Relaxed surfaces of ZnTiN2 (Pna21)

Miller indices refer to the conventional cell with roughly a = 5.7 Å, b = 6.5 Å, c = 5.2 Å. A slab's termination, or an adsorbate's site, needn't be the most stable one. Unless it was free, the lattice is the bulk crystal's, which may come from another functional.

A (100) slab (16 N, 8 Ti and 8 Zn atoms), relaxed in RPBE:
32
Lattice="5.2871 0 0 0 6.6257 0 0 0 24.356" pbc="T T F"
Ti 2.676 2.461 7.441
N 4.488 2.531 7.47
N 4.745 5.697 7.452
Zn 2.837 5.756 7.771
N 1.956 4.024 8.221
Zn 5.279 0.805 8.26
Ti 5.243 4.157 8.297
N 2.077 0.907 8.372
N 4.729 4.231 10.227
Ti 2.634 0.868 10.293
Zn 2.657 4.135 10.294
N 4.561 0.781 10.351
N 1.938 5.899 11.117
Zn 5.271 2.516 11.233
Ti 5.265 5.812 11.185
N 2.076 2.427 11.287
N 4.72 5.74 13.069
Zn 2.628 5.829 13.123
Ti 2.622 2.499 13.171
N 4.581 2.586 13.239
N 1.917 4.093 14.005
Zn 0.013 0.822 14.062
N 2.086 0.918 14.129
Ti 5.278 4.181 14.063
N 4.72 4.22 15.984
N 4.6 0.711 16.135
Ti 2.6 0.844 16.059
Zn 2.636 4.118 16.096
Zn 0.193 2.443 16.585
N 2.101 2.384 16.904
Ti 0.033 5.774 16.915
N 1.844 5.844 16.886

A (100) slab with H added as an adsorbate (1 H, 16 N, 8 Ti and 8 Zn atoms, net moment 1 μB), relaxed in RPBE with the first 20 atoms held:
33
Lattice="5.2871 0 0 0 6.6257 0 0 0 24.356" pbc="T T F"
Ti 2.676 2.461 6.191
N 4.488 2.531 6.22
N 4.745 5.697 6.202
Zn 2.837 5.756 6.521
Zn 5.279 0.805 7.01
N 1.956 4.024 6.971
Ti 5.243 4.157 7.047
N 2.077 0.907 7.122
Ti 2.634 0.868 9.043
Zn 2.657 4.135 9.044
N 4.729 4.231 8.977
N 4.561 0.781 9.101
Ti 5.265 5.812 9.935
N 1.938 5.899 9.867
N 2.076 2.427 10.037
Zn 5.271 2.516 9.983
N 4.72 5.74 11.819
Ti 2.622 2.499 11.921
Zn 2.628 5.829 11.873
N 4.581 2.586 11.989
Zn 5.283 0.814 12.837
N 1.929 4.083 12.772
Ti 5.277 4.182 12.82
N 2.086 0.928 12.927
N 4.69 4.182 14.704
Ti 2.618 0.822 14.816
Zn 2.632 4.185 14.797
N 4.553 0.761 14.875
Zn 0.079 2.471 15.411
Ti 0.053 5.77 15.581
N 1.927 5.897 15.628
N 2.033 2.473 15.762
H 2.229 2.553 16.764

A (120) slab (24 N, 12 Ti and 12 Zn atoms), relaxed in RPBE:
48
Lattice="5.2871 0 0 0 13.2506 0 0 0 21.6131" pbc="T T F"
N 1.833 0.025 7.425
Ti 0.067 0.048 7.516
N 2.111 3.45 7.484
Ti 0.027 9.948 7.499
N 1.843 9.858 7.483
N 2.053 6.664 7.602
Zn 0.223 3.357 7.823
Zn 0.126 6.667 7.884
Zn 2.657 1.694 8.225
N 4.695 11.596 8.216
N 4.567 8.42 8.319
Zn 2.589 11.623 8.305
Ti 2.641 4.962 8.37
Ti 2.589 8.282 8.365
N 4.731 1.603 8.452
N 4.61 4.991 8.563
N 1.929 4.925 10.272
N 2.085 8.351 10.264
N 1.912 1.553 10.386
Ti 5.265 1.651 10.362
Ti 0.011 4.946 10.403
Zn 0.011 8.315 10.429
N 2.07 11.608 10.364
Zn 5.277 11.634 10.361
N 4.556 0.103 11.227
N 4.714 3.298 11.249
Zn 2.655 6.592 11.184
Ti 2.655 9.96 11.21
Ti 2.621 0.005 11.251
Zn 2.633 3.273 11.252
N 4.729 6.555 11.349
N 4.573 9.981 11.341
N 1.966 9.915 13.05
N 2.087 0.053 13.161
Ti 5.233 6.624 13.249
Ti 5.285 9.944 13.243
Zn 5.233 3.283 13.309
N 1.923 6.486 13.294
N 2.051 3.31 13.398
Zn 0.013 13.212 13.388
Zn 2.77 8.239 13.73
Zn 2.867 11.549 13.79
N 4.696 8.242 14.011
Ti 2.711 1.608 14.097
Ti 2.671 4.958 14.114
N 4.487 5.048 14.13
N 4.755 11.456 14.129
N 4.477 1.631 14.188

A (120) slab with H added as an adsorbate (1 H, 24 N, 12 Ti and 12 Zn atoms, net moment 1 μB), relaxed in RPBE with the first 24 atoms held:
49
Lattice="5.2871 0 0 0 13.2506 0 0 0 21.6131" pbc="T T F"
N 1.833 0.025 6.175
N 2.111 3.45 6.234
Ti 0.027 9.948 6.249
N 1.843 9.858 6.233
Ti 0.067 0.048 6.266
N 2.053 6.664 6.352
Zn 0.223 3.357 6.573
Zn 0.126 6.667 6.634
Zn 2.657 1.694 6.975
N 4.695 11.596 6.966
Ti 2.641 4.962 7.12
Ti 2.589 8.282 7.115
N 4.567 8.42 7.069
Zn 2.589 11.623 7.055
N 4.731 1.603 7.202
N 4.61 4.991 7.313
N 1.929 4.925 9.022
N 2.085 8.351 9.014
N 1.912 1.553 9.136
Ti 5.265 1.651 9.112
N 2.07 11.608 9.114
Zn 5.277 11.634 9.111
Ti 0.011 4.946 9.153
Zn 0.011 8.315 9.179
Ti 2.624 9.953 9.949
Ti 2.607 0.02 10.011
N 4.551 0.087 10.009
Zn 2.642 3.284 10.014
N 4.727 3.288 9.98
Zn 2.653 6.57 9.972
N 4.736 6.566 10.103
N 4.56 9.996 10.143
N 1.938 9.911 11.817
N 2.041 0.071 11.919
Zn 5.265 0.063 12.047
N 1.925 6.51 12.045
Ti 5.259 6.616 12.001
Ti 5.276 9.904 11.971
N 2.064 3.303 12.059
Zn 5.262 3.306 12.085
Zn 2.77 8.223 12.493
Zn 2.764 11.595 12.511
Ti 2.697 4.928 12.836
N 4.711 8.306 12.754
Ti 2.695 1.67 12.863
N 4.465 1.665 12.937
N 4.544 5.072 12.851
N 4.69 11.522 12.959
H 4.854 11.584 13.969

A (100) slab (16 N, 8 Ti and 8 Zn atoms), relaxed in r2SCAN:
32
Lattice="5.1886 0 0 0 6.5249 0 0 0 24.1927" pbc="T T F"
Ti 2.616 2.419 7.408
N 4.412 2.476 7.45
N 4.653 5.619 7.452
Zn 2.775 5.67 7.765
N 1.935 3.961 8.223
Zn 5.178 0.796 8.26
N 2.031 0.887 8.343
Ti 5.143 4.09 8.275
Ti 2.583 0.86 10.237
Zn 2.603 4.072 10.237
N 4.635 4.156 10.182
N 4.492 0.783 10.282
Ti 5.167 5.724 11.12
N 1.917 5.801 11.06
N 2.03 2.404 11.214
Zn 5.173 2.48 11.169
Zn 2.579 5.742 13.024
N 4.625 5.667 12.979
Ti 2.573 2.462 13.073
N 4.512 2.539 13.133
N 1.898 4.046 13.911
Zn 0.009 0.81 13.955
N 2.04 0.894 14.01
Ti 5.178 4.123 13.956
N 4.625 4.15 15.85
Ti 2.549 0.827 15.917
Zn 2.584 4.059 15.932
N 4.529 0.698 15.969
Zn 0.18 2.408 16.428
N 2.059 2.357 16.741
N 1.818 5.738 16.743
Ti 0.022 5.681 16.784

A (010) slab (16 N, 8 Ti and 8 Zn atoms), relaxed in r2SCAN:
32
Lattice="5.1886 0 0 0 5.6533 0 0 0 26.2527" pbc="T T F"
Ti 2.626 2.342 7.409
N 4.402 2.409 7.386
N 2.037 0.555 7.515
Zn 0.107 0.751 7.726
N 2.034 3.343 8.935
Zn 5.17 3.335 9.007
Ti 2.594 5.196 9.02
N 4.519 5.254 9.135
N 1.917 0.403 10.611
Zn 2.588 2.345 10.648
Ti 0 0.476 10.717
N 4.638 2.324 10.745
Ti 5.185 3.296 12.308
N 4.637 5.144 12.263
Zn 2.591 5.16 12.306
N 1.921 3.225 12.369
Zn 5.186 0.493 13.947
Ti 2.591 2.357 13.945
N 4.515 2.429 13.884
N 2.042 0.509 13.99
N 2.044 3.329 15.508
Ti 2.594 5.178 15.535
Zn 5.182 3.308 15.605
N 4.511 5.25 15.642
N 1.924 0.399 17.118
Ti 5.188 0.458 17.233
Zn 2.576 2.318 17.246
N 4.628 2.31 17.318
Zn 2.702 4.902 18.527
N 4.632 5.099 18.738
Ti 0.031 3.311 18.844
N 1.808 3.244 18.867

A (110) slab (24 N, 12 Ti and 12 Zn atoms), relaxed in r2SCAN with the first 16 atoms held:
48
Lattice="5.1886 0 0 0 8.6333 0 0 0 26.8115" pbc="T T F"
N 2.045 1.618 11.623
Zn 5.188 1.554 11.657
Zn 2.594 8.322 11.975
N 4.639 8.258 12.01
Zn 5.188 4.648 12.716
N 2.045 4.604 12.775
Ti 2.59 2.784 13.059
N 4.513 2.776 13.16
N 1.919 7.617 13.765
Ti 5.184 7.718 13.772
Ti 2.59 5.86 14.133
N 4.513 5.961 14.14
N 1.919 2.169 14.746
Ti 5.184 2.161 14.847
N 4.639 0.34 15.13
Zn 2.594 0.297 15.189
N 2.033 6.578 7.425
Zn 0.169 6.321 7.592
N 4.619 4.575 7.829
Zn 2.741 4.873 7.916
N 2.015 0.927 8.539
Zn 0.111 0.851 8.746
Ti 2.599 7.758 8.716
N 4.546 7.686 8.857
N 1.938 3.934 9.488
Ti 5.186 3.995 9.455
Ti 2.592 2.161 9.805
N 4.509 2.222 9.884
N 1.929 7.112 10.489
Ti 0.023 7.062 10.564
Zn 2.614 5.254 10.879
N 4.654 5.27 10.892
Zn 5.174 5.241 15.9
N 2.035 5.316 15.942
Zn 2.592 3.377 16.193
N 4.633 3.32 16.328
Zn 5.155 8.375 16.976
N 2.02 8.352 17.068
Ti 2.553 6.511 17.322
N 4.485 6.496 17.458
N 1.892 2.634 18.109
Ti 5.129 2.765 18.084
Ti 2.6 0.906 18.389
N 4.427 1.014 18.401
N 1.838 5.901 18.997
Zn 2.665 4.147 19.066
Ti 5.166 5.837 19.079
N 4.585 4.109 19.341

A (120) slab (32 N, 16 Ti and 16 Zn atoms), relaxed in r2SCAN:
64
Lattice="5.1886 0 0 0 13.0542 0 0 0 24.3054" pbc="T T F"
N 1.81 0.017 7.435
Ti 0.062 0.048 7.477
N 2.071 3.379 7.476
N 1.827 9.738 7.472
Ti 0.027 9.809 7.474
N 2.018 6.586 7.564
Zn 0.208 3.304 7.796
Zn 0.127 6.576 7.859
N 4.614 11.426 8.228
Zn 2.597 1.665 8.258
Ti 2.59 4.893 8.329
N 4.508 8.303 8.333
Zn 2.548 11.453 8.317
N 4.639 1.579 8.416
Ti 2.545 8.171 8.35
N 4.538 4.924 8.506
N 1.906 4.878 10.201
N 2.037 8.23 10.222
N 1.905 1.527 10.303
Ti 5.182 1.622 10.29
Ti 0.013 4.888 10.328
Zn 0.004 8.191 10.344
N 2.028 11.404 10.314
Zn 5.18 11.446 10.271
N 4.631 3.245 11.148
N 4.502 0.072 11.176
Zn 2.58 3.247 11.18
Zn 2.583 6.513 11.183
Ti 2.576 9.791 11.194
Ti 2.573 13.04 11.192
N 4.632 6.486 11.263
N 4.5 9.832 11.298
N 2.037 0.045 13.042
N 1.905 9.754 13.007
Zn 5.177 0.018 13.123
Zn 5.175 3.285 13.126
N 1.908 6.46 13.13
Ti 5.167 6.545 13.113
Ti 5.17 9.795 13.112
N 2.037 3.286 13.158
Ti 2.607 1.644 13.977
Ti 2.588 4.91 14.016
N 4.499 5.004 14.002
Zn 2.586 8.14 14.035
N 4.622 8.182 13.991
Zn 2.599 11.395 13.962
N 4.5 1.653 14.104
N 4.631 11.356 14.083
N 1.944 1.607 15.799
N 2.045 4.953 15.889
Ti 5.184 1.638 15.976
Zn 0.002 4.867 16.047
Zn 5.142 8.133 15.989
N 1.914 11.282 15.972
Ti 5.14 11.414 15.955
N 2.019 8.16 16.077
Zn 2.721 13.01 16.447
Zn 2.803 3.228 16.509
N 4.612 13 16.741
N 4.665 3.152 16.829
Ti 2.656 6.483 16.829
Ti 2.621 9.777 16.831
N 4.421 9.848 16.833
N 4.404 6.514 16.87

A (320) slab (56 N, 28 Ti and 28 Zn atoms), relaxed in r2SCAN with the first 64 atoms held:
112
Lattice="5.1886 0 0 0 22.6054 0 0 0 26.1529" pbc="T T F"
N 1.919 5.208 10.522
Zn 2.594 3.285 10.604
N 4.639 3.339 10.554
Ti 5.184 5.181 10.62
Ti 2.59 8.947 10.618
N 4.513 9.045 10.644
N 1.919 10.743 10.589
Ti 5.184 10.841 10.615
Ti 2.59 14.607 10.614
Zn 5.188 16.503 10.63
N 4.639 20.181 10.618
Zn 2.594 20.251 10.597
Zn 5.188 22.142 10.637
N 2.045 22.212 10.615
N 4.513 14.581 10.711
N 2.045 16.449 10.68
Ti 2.59 0.48 12.245
Zn 2.594 6.123 12.229
N 2.045 8.084 12.247
Zn 2.594 11.763 12.235
N 4.639 11.817 12.186
N 1.919 13.685 12.154
N 1.919 19.22 12.221
Ti 5.184 19.318 12.247
N 4.513 0.453 12.343
N 2.045 2.321 12.311
Zn 5.188 2.375 12.262
N 4.639 6.054 12.25
Zn 5.188 8.015 12.268
Ti 5.184 13.658 12.252
Ti 2.59 17.425 12.25
N 4.513 17.523 12.276
N 4.639 20.294 13.817
N 1.919 22.163 13.786
Ti 2.59 3.297 13.882
N 4.513 3.395 13.908
N 1.919 5.093 13.853
Ti 5.184 5.191 13.878
Ti 2.59 8.957 13.877
N 2.045 10.799 13.943
Zn 5.188 10.853 13.893
N 4.639 14.531 13.882
Zn 2.594 14.601 13.86
Zn 5.188 16.492 13.9
N 2.045 16.562 13.878
Zn 2.594 20.241 13.867
Ti 5.184 22.136 13.883
N 4.513 8.93 13.975
N 4.639 6.167 15.449
N 1.919 8.035 15.418
N 4.639 0.403 15.514
Zn 2.594 0.473 15.492
N 2.045 2.434 15.51
Zn 5.188 2.364 15.532
Zn 2.594 6.113 15.499
Ti 5.184 8.008 15.515
Ti 2.59 11.775 15.514
N 4.513 11.873 15.539
N 1.919 13.57 15.485
Ti 5.184 13.668 15.51
Ti 2.59 17.435 15.509
Zn 5.188 19.33 15.525
N 4.513 17.408 15.606
N 2.045 19.277 15.575
Ti 2.578 20.305 7.366
N 4.395 20.262 7.396
N 1.983 22.081 7.509
Zn 0.062 21.933 7.733
N 1.936 19.328 8.804
Ti 5.13 19.23 8.949
Ti 2.53 0.506 8.983
N 4.49 0.671 8.969
N 1.828 2.311 8.988
Ti 0.009 2.402 9.021
Ti 2.594 6.139 9.011
N 4.643 17.531 9.01
N 4.472 6.058 9.081
N 2.021 7.835 9.106
N 4.65 11.685 9.098
N 2.038 13.75 9.078
Zn 2.78 12 9.24
Zn 0.167 13.469 9.243
Zn 0.077 7.86 9.329
Zn 2.744 17.552 9.253
Zn 2.712 14.733 16.833
Zn 0.191 10.798 16.858
N 4.615 14.613 17.018
Ti 2.561 3.336 17.132
Zn 2.581 9.039 17.149
N 2.063 10.868 17.057
N 1.943 16.507 17.08
N 1.905 22.13 17.136
N 2.017 5.197 17.213
Zn 5.155 5.24 17.162
N 4.642 8.874 17.195
Ti 5.183 16.425 17.204
Ti 2.585 20.261 17.19
N 4.557 20.409 17.198
Ti 5.188 22.158 17.182
N 4.486 3.329 17.261
Zn 2.674 0.684 18.453
Zn 2.778 17.626 18.543
Zn 0.184 19.082 18.518
N 4.608 0.689 18.686
N 1.858 2.476 18.677
Ti 2.56 6.167 18.713
N 1.824 7.855 18.732
Ti 5.158 8.021 18.732
N 4.639 17.336 18.714
N 2.06 19.409 18.678
Ti 5.172 2.388 18.765
N 4.427 6.302 18.786

A (210) slab (32 N, 16 Ti and 16 Zn atoms), relaxed in r2SCAN with the first 24 atoms held:
64
Lattice="5.1886 0 0 0 14.2216 0 0 0 24.644" pbc="T T F"
Ti 2.59 11.047 10.588
N 4.513 11.009 10.682
Zn 5.188 12.928 10.822
N 2.045 12.869 10.865
Zn 2.594 2.434 11.219
N 4.639 2.362 11.233
Zn 5.188 4.308 11.476
N 2.045 4.38 11.462
N 4.639 8.094 11.83
Zn 2.594 8.035 11.873
N 1.919 9.954 12.013
Ti 5.184 9.916 12.107
Ti 2.59 13.658 12.537
N 4.513 13.753 12.574
N 1.919 1.223 12.714
Ti 5.184 1.318 12.751
Ti 2.59 5.06 13.182
N 4.513 5.022 13.276
Zn 5.188 6.941 13.416
N 2.045 6.882 13.459
N 4.639 10.596 13.826
Zn 2.594 10.668 13.813
Zn 5.188 12.542 14.069
N 2.045 12.614 14.056
Ti 2.555 11.435 7.393
N 4.408 11.582 7.391
N 1.824 13.142 7.525
Ti 5.144 13.267 7.617
Ti 2.572 2.793 8.025
N 4.44 2.698 8.088
N 1.999 4.485 8.301
Zn 0.065 4.433 8.541
N 4.642 8.398 8.693
N 2.03 10.375 8.802
Zn 2.764 8.487 8.945
Zn 5.16 10.252 8.861
N 4.605 14.035 9.211
Zn 2.555 13.989 9.3
N 1.886 1.676 9.375
Ti 5.146 1.657 9.541
Ti 2.572 5.403 9.933
N 4.479 5.492 9.944
N 1.913 7.189 10.093
Ti 5.158 7.336 10.099
N 4.629 2.042 14.403
Zn 2.618 2.063 14.577
N 1.952 3.963 14.607
Ti 0.01 3.897 14.741
Ti 2.59 7.674 15.189
N 4.544 7.781 15.187
N 1.905 9.501 15.32
Ti 5.186 9.554 15.388
Zn 0.149 0.798 15.743
Ti 2.537 13.362 15.843
N 4.509 13.252 15.937
N 2.037 0.854 15.986
Zn 2.788 4.894 16.22
N 4.661 4.587 16.332
Zn 0.169 6.379 16.366
N 2.052 6.625 16.565
Zn 2.667 10.534 16.781
N 4.598 10.43 16.989
Ti 5.175 12.141 17.311
N 1.811 12.202 17.258

A (110) slab (48 N, 24 Ti and 24 Zn atoms), relaxed in r2SCAN:
96
Lattice="5.1886 0 0 0 17.2665 0 0 0 27.9052" pbc="T T F"
N 2.079 15.246 7.426
Zn 0.218 14.96 7.632
N 4.666 13.205 7.823
Zn 2.788 13.538 7.926
N 2.005 0.999 8.562
N 2.008 9.363 8.565
Ti 2.593 16.404 8.716
Zn 0.109 0.847 8.814
Ti 2.564 7.669 8.822
Zn 0.069 9.377 8.806
N 4.439 7.581 8.905
N 4.542 16.344 8.87
Ti 5.184 12.615 9.436
N 1.809 4.015 9.484
Ti 5.18 4.061 9.527
N 1.961 12.496 9.463
Ti 2.531 2.223 9.813
N 4.507 2.354 9.829
Ti 2.588 10.763 9.809
N 4.495 10.802 9.848
N 1.888 7.08 10.476
N 1.914 15.733 10.469
Ti 5.147 7.05 10.609
Ti 0.007 15.692 10.573
Zn 2.56 5.202 10.937
N 4.617 5.224 10.898
Zn 2.596 13.873 10.893
N 4.641 13.887 10.852
N 2.035 1.646 11.607
N 2.03 10.255 11.603
Zn 0 1.54 11.702
Zn 5.179 10.215 11.676
Zn 2.581 16.944 11.941
N 4.616 8.24 12.003
Zn 2.573 8.36 11.978
N 4.634 16.9 12.007
Zn 5.178 13.3 12.694
N 2.03 4.608 12.787
Zn 5.182 4.616 12.776
N 2.039 13.237 12.771
Ti 2.574 11.434 13.035
Ti 2.577 2.767 13.058
N 4.499 2.766 13.169
N 4.499 11.413 13.159
N 1.906 7.615 13.752
Ti 5.171 7.717 13.772
N 1.909 16.254 13.764
Ti 5.173 16.348 13.77
Ti 2.577 5.861 14.133
Ti 2.579 14.497 14.136
N 4.504 14.591 14.142
N 4.5 5.963 14.153
N 1.904 2.165 14.746
N 1.905 10.812 14.736
Ti 5.171 10.811 14.847
Ti 5.169 2.145 14.87
N 4.633 0.341 15.134
Zn 2.588 8.962 15.129
N 4.624 8.97 15.118
Zn 2.584 0.278 15.211
Zn 5.167 5.218 15.927
N 2.022 5.338 15.902
N 2.039 13.945 15.898
Zn 5.175 13.901 15.964
Zn 2.584 3.363 16.23
Zn 2.594 12.039 16.203
N 4.625 3.323 16.302
N 4.629 11.932 16.298
N 2.022 8.354 17.007
Zn 5.154 8.376 16.968
Zn 0.001 16.971 17.012
N 2.047 16.957 17.053
Ti 2.553 6.528 17.296
Ti 2.602 15.152 17.332
N 4.483 6.498 17.429
N 4.508 15.112 17.436
N 1.901 2.776 18.057
Ti 5.182 2.815 18.096
N 1.912 11.224 18.077
Ti 5.125 11.356 18.092
N 4.556 1.082 18.443
Ti 2.585 9.517 18.378
N 4.404 9.563 18.421
Ti 2.59 0.964 18.469
N 1.845 5.997 19
N 1.948 14.5 19.035
Zn 2.664 4.201 19.099
Ti 5.159 5.909 19.083
Zn 2.703 12.731 19.092
Ti 5.187 14.441 19.189
N 4.602 4.215 19.34
N 4.599 12.579 19.344
Zn 0.194 0.04 19.98
N 2.072 0.373 20.082
Zn 2.812 15.884 20.273
N 4.674 15.599 20.48

A (210) slab (64 N, 32 Ti and 32 Zn atoms), relaxed in r2SCAN:
128
Lattice="5.1886 0 0 0 28.4433 0 0 0 25.2885" pbc="T T F"
Ti 2.534 25.745 7.48
N 4.388 25.899 7.466
N 1.805 27.448 7.621
Ti 5.116 27.58 7.73
Ti 2.557 17.121 7.9
N 4.381 17.054 7.923
N 4.476 2.561 8.113
Ti 2.587 2.701 8.085
N 2.034 4.383 8.319
N 1.969 18.838 8.255
Zn 0.035 18.707 8.467
Zn 0.094 4.334 8.564
N 4.711 8.268 8.703
N 4.618 22.704 8.706
Zn 2.831 8.539 8.911
N 2.12 10.322 8.907
Zn 5.138 24.553 8.91
N 2.005 24.682 8.886
Zn 0.247 10.009 9.05
Zn 2.741 22.794 8.973
N 4.626 14.147 9.219
N 1.902 15.967 9.226
Ti 5.111 15.858 9.328
N 4.62 28.197 9.379
N 1.908 1.657 9.499
Zn 2.732 14.184 9.471
Zn 2.559 28.21 9.45
Ti 5.172 1.616 9.635
Ti 2.62 5.368 9.935
Ti 2.556 19.691 9.86
N 4.467 19.774 9.915
N 4.528 5.395 9.964
N 1.997 7.128 10.093
Ti 0.031 7.25 10.095
N 1.897 21.482 10.107
Ti 5.146 21.599 10.068
Ti 2.632 11.045 10.479
N 4.577 10.986 10.621
Zn 0.025 12.881 10.597
Ti 2.564 25.308 10.699
N 2.037 12.923 10.786
N 4.472 25.255 10.754
N 2.016 27.094 11.001
N 4.609 16.609 11.107
Zn 2.568 16.703 11.08
Zn 5.172 27.114 11.051
N 4.625 2.339 11.275
Zn 2.587 2.462 11.373
Zn 5.156 18.532 11.409
N 2.016 18.643 11.393
N 2.062 4.374 11.487
Zn 0.027 4.337 11.582
N 4.684 8.078 11.807
N 4.611 22.331 11.828
Zn 2.637 8.015 11.884
Zn 2.575 22.249 11.921
N 1.951 9.941 11.97
Ti 0.033 9.891 12.057
N 1.894 24.179 12.06
Ti 5.143 24.121 12.167
Ti 2.579 13.652 12.44
N 4.495 13.755 12.484
N 1.901 15.457 12.557
Ti 5.158 15.527 12.572
Ti 2.564 27.893 12.716
N 4.495 27.962 12.732
N 1.901 1.221 12.804
Ti 5.173 1.324 12.848
Ti 2.549 19.298 13.122
Ti 2.627 5.085 13.232
N 4.488 19.24 13.228
N 4.545 5.035 13.319
Zn 0.043 6.962 13.404
Zn 5.17 21.171 13.367
N 2.089 6.898 13.482
N 2.017 21.089 13.461
Zn 2.621 10.64 13.707
N 4.657 10.602 13.801
Zn 5.181 12.514 13.915
N 4.61 24.776 13.895
Zn 2.561 24.888 13.88
N 2.03 12.637 14.013
Zn 2.578 16.306 14.238
Zn 5.163 26.716 14.209
N 2.015 26.81 14.181
N 4.61 16.326 14.288
N 4.631 2.053 14.503
N 1.878 18.164 14.535
Ti 5.158 18.112 14.59
Zn 2.619 2.095 14.691
N 1.982 3.99 14.667
Ti 0.037 3.931 14.809
Ti 2.625 7.726 15.194
N 4.591 7.849 15.195
Ti 2.552 21.82 15.22
N 4.491 21.938 15.181
N 1.934 9.581 15.324
Ti 0.025 9.608 15.354
N 1.873 23.646 15.374
Ti 5.15 23.728 15.429
Ti 2.578 13.36 15.654
Zn 0.138 0.792 15.817
N 4.502 13.319 15.79
Zn 5.153 15.209 15.838
N 2.026 15.223 15.909
Ti 2.517 27.562 15.96
N 2.032 0.829 16.07
N 4.497 27.453 16.062
Zn 2.842 4.967 16.239
Zn 0.147 20.625 16.315
N 4.714 4.654 16.382
Zn 0.237 6.437 16.378
N 4.599 18.737 16.402
Zn 2.544 18.866 16.378
N 2.117 6.708 16.586
N 2.024 20.715 16.583
Zn 2.688 10.642 16.725
Zn 2.629 24.712 16.821
N 4.628 10.593 16.969
N 4.564 24.582 17.033
Ti 5.182 12.275 17.203
N 1.882 12.415 17.175
Ti 5.152 26.298 17.389
N 1.786 26.365 17.366
Ti 2.522 15.84 17.558
N 4.399 15.971 17.667
N 1.794 17.521 17.823
Ti 5.128 17.674 17.808
